Relaxed surfaces of Se4GeCu2Sr (I-42m)

Miller indices refer to the conventional cell with roughly a = 6.5 Å, c = 8.9 Å. A slab's termination, or an adsorbate's site, needn't be the most stable one. Unless it was free, the lattice is the bulk crystal's, which may come from another functional.

A (001) slab (6 Cu, 3 Ge, 12 Se and 3 Sr atoms), relaxed in r2SCAN:
24
Lattice="6.6111 0 0 0 6.6111 0 0 0 28.3466" pbc="T T F"
Se 5.302 1.485 8.419
Se 1.309 5.126 8.419
Cu 0 3.306 8.823
Ge 0 0 9.707
Sr 3.306 3.306 10.106
Se 1.321 1.294 11.221
Se 5.29 5.317 11.221
Cu 0 3.306 11.685
Cu 3.306 0 12.085
Se 4.655 1.954 12.778
Se 1.956 4.657 12.778
Sr 0 0 14.173
Ge 3.306 3.306 14.173
Se 1.956 1.954 15.568
Se 4.655 4.657 15.568
Cu 3.306 0 16.262
Cu 0 3.306 16.661
Se 5.29 1.294 17.126
Se 1.321 5.317 17.126
Sr 3.306 3.306 18.241
Ge 0 0 18.64
Cu 0 3.306 19.524
Se 1.309 1.485 19.928
Se 5.302 5.126 19.928

A (001) slab (6 Cu, 3 Ge, 12 Se and 3 Sr atoms), relaxed in r2SCAN with the first 8 atoms held:
24
Lattice="6.6111 0 0 0 6.6111 0 0 0 27.5877" pbc="T T F"
Cu 3.306 0 12.016
Cu 0 3.306 12.016
Se 5.264 1.347 12.775
Se 1.347 5.264 12.775
Ge 0 0 14.173
Sr 3.306 3.306 14.173
Se 1.347 1.347 15.572
Se 5.264 5.264 15.572
Se 4.861 1.75 8.463
Se 1.75 4.861 8.463
Cu 3.306 0 9.393
Cu 0 3.306 9.393
Ge 3.306 3.306 9.591
Sr 0 0 10.275
Se 1.992 1.992 11.179
Se 4.619 4.619 11.179
Cu 3.306 0 16.384
Cu 0 3.306 16.384
Se 4.615 1.996 16.923
Se 1.996 4.615 16.923
Sr 0 0 18.319
Ge 3.306 3.306 18.534
Se 1.924 1.924 19.69
Se 4.687 4.687 19.69
